Relaxed structures: monolayer PbI2 on TaC(100)

The learned potential PET-MAD placed the sheet on the contact. DFT then relaxed the sheet and the contact's outer planes.

The sheet on a slab of the contact (C36I10Pb5Ta36), relaxed in r2SCAN+rVV10:
87
Lattice="4.5557 0 0 -2.2779 19.7269 0 0 0 28.1235" pbc="T T F"
C 0 0 7.044
C 2.278 2.192 7.044
C 0 4.384 7.044
C 2.278 6.576 7.044
C 0 8.768 7.044
C 2.278 10.959 7.044
C 0 13.151 7.044
C 2.278 15.343 7.044
C 0 17.535 7.044
Ta 2.278 0 7.237
Ta 0 2.192 7.237
Ta 2.278 4.384 7.237
Ta 0 6.576 7.237
Ta 2.278 8.768 7.237
Ta 0 10.959 7.237
Ta 2.278 13.151 7.237
Ta 0 15.343 7.237
Ta 2.278 17.535 7.237
C 2.278 0 9.271
C 0 2.192 9.271
C 2.278 4.384 9.271
C 0 6.576 9.271
C 2.278 8.768 9.271
C 0 10.959 9.271
C 2.278 13.151 9.271
C 0 15.343 9.271
C 2.278 17.535 9.271
Ta 0 0 9.406
Ta 2.278 2.192 9.406
Ta 0 4.384 9.406
Ta 2.278 6.576 9.406
Ta 0 8.768 9.406
Ta 2.278 10.959 9.406
Ta 0 13.151 9.406
Ta 2.278 15.343 9.406
Ta 0 17.535 9.406
Ta 2.278 0 11.476
Ta 0 2.192 11.476
Ta 2.278 4.384 11.476
Ta 0 6.576 11.476
Ta 2.278 8.768 11.476
Ta 0 10.959 11.476
Ta 2.278 13.151 11.476
Ta 0 15.343 11.476
Ta 2.278 17.535 11.476
C 0 0 11.603
C 2.278 2.192 11.603
C 0 4.384 11.603
C 2.278 6.576 11.603
C 0 8.768 11.603
C 2.278 10.959 11.603
C 0 13.151 11.603
C 2.278 15.343 11.603
C 0 17.535 11.603
Ta 0.001 4.388 13.643
Ta 2.278 6.577 13.635
Ta 0 8.766 13.635
Ta 2.279 10.954 13.649
Ta 2.278 15.346 13.635
Ta 0 17.535 13.636
Ta -2.278 19.723 13.638
Ta 2.279 2.191 13.662
Ta 0.001 13.154 13.658
C 0.002 2.192 13.821
C 2.279 4.388 13.83
C -0.001 6.581 13.8
C 2.277 8.761 13.808
C 0.002 10.956 13.828
C 2.28 13.152 13.823
C -0.001 15.351 13.818
C 2.276 17.533 13.794
C 0 19.72 13.825
I 2.408 1.978 17.048
I 0.135 13.684 17.04
I 0.165 5.849 17.168
I 2.43 9.913 17.151
I 2.47 17.798 17.198
Pb 2.433 15.076 18.944
Pb 0.149 3.244 19.006
Pb 2.439 7.208 19.053
Pb 0.153 11.164 19.063
Pb 0.175 19.084 19.082
I 0.149 16.383 20.826
I 2.42 4.579 20.884
I 0.164 8.505 20.932
I 2.432 12.531 20.918
I 0.185 0.649 20.972

The sheet on a slab of the contact (C45I10Pb5Ta45), relaxed in r2SCAN+rVV10:
105
Lattice="4.5557 0 0 -2.2779 19.7269 0 0 0 30.3432" pbc="T T F"
C 2.278 0 7.061
C 0 2.192 7.061
C 2.278 4.384 7.061
C 0 6.576 7.061
C 2.278 8.768 7.061
C 0 10.959 7.061
C 2.278 13.151 7.061
C 0 15.343 7.061
C 2.278 17.535 7.061
Ta 0 0 7.258
Ta 2.278 2.192 7.258
Ta 0 4.384 7.258
Ta 2.278 6.576 7.258
Ta 0 8.768 7.258
Ta 2.278 10.959 7.258
Ta 0 13.151 7.258
Ta 2.278 15.343 7.258
Ta 0 17.535 7.258
C 0 0 9.353
Ta 2.278 0 9.362
Ta 0 2.192 9.362
C 2.278 2.192 9.353
C 0 4.384 9.353
Ta 2.278 4.384 9.362
Ta 0 6.576 9.362
C 2.278 6.576 9.353
C 0 8.768 9.353
Ta 2.278 8.768 9.362
Ta 0 10.959 9.362
C 2.278 10.959 9.353
C 0 13.151 9.353
Ta 2.278 13.151 9.362
Ta 0 15.343 9.362
C 2.278 15.343 9.353
C 0 17.535 9.353
Ta 2.278 17.535 9.362
Ta 0 0 11.58
C 2.278 0 11.577
C 0 2.192 11.577
Ta 2.278 2.192 11.58
Ta 0 4.384 11.58
C 2.278 4.384 11.577
C 0 6.576 11.577
Ta 2.278 6.576 11.58
Ta 0 8.768 11.58
C 2.278 8.768 11.577
C 0 10.959 11.577
Ta 2.278 10.959 11.58
Ta 0 13.151 11.58
C 2.278 13.151 11.577
C 0 15.343 11.577
Ta 2.278 15.343 11.58
Ta 0 17.535 11.58
C 2.278 17.535 11.577
C 0 0 13.805
Ta 2.278 0 13.796
Ta 0 2.192 13.796
C 2.278 2.192 13.805
C 0 4.384 13.805
Ta 2.278 4.384 13.796
Ta 0 6.576 13.796
C 2.278 6.576 13.805
C 0 8.768 13.805
Ta 2.278 8.768 13.796
Ta 0 10.959 13.796
C 2.278 10.959 13.805
C 0 13.151 13.805
Ta 2.278 13.151 13.796
Ta 0 15.343 13.796
C 2.278 15.343 13.805
C 0 17.535 13.805
Ta 2.278 17.535 13.796
Ta 4.555 0 15.898
Ta 2.278 2.187 15.899
Ta 0.002 4.381 15.93
Ta 2.279 6.582 15.907
Ta 0 8.767 15.896
Ta 2.278 10.958 15.896
Ta 0.002 13.143 15.914
Ta 2.28 15.348 15.927
Ta 0 17.538 15.896
C 2.276 -0.002 16.055
C 0 2.183 16.09
C 2.281 4.383 16.082
C 0.002 6.582 16.097
C 2.276 8.775 16.062
C -0.001 10.95 16.07
C 2.28 13.146 16.093
C 0.003 15.344 16.086
C 2.278 17.545 16.086
I 0.148 4.115 19.25
I 2.426 15.813 19.234
I 0.173 12.073 19.347
I 2.509 0.191 19.417
I 2.466 7.945 19.352
Pb 2.448 5.371 21.213
Pb 0.186 9.333 21.229
Pb 0.173 17.198 21.157
Pb 0.209 1.486 21.292
Pb 2.451 13.301 21.268
I -2.112 18.507 23.033
I 0.161 6.725 23.081
I 2.463 10.618 23.113
I 0.175 14.656 23.137
I 2.5 2.771 23.188
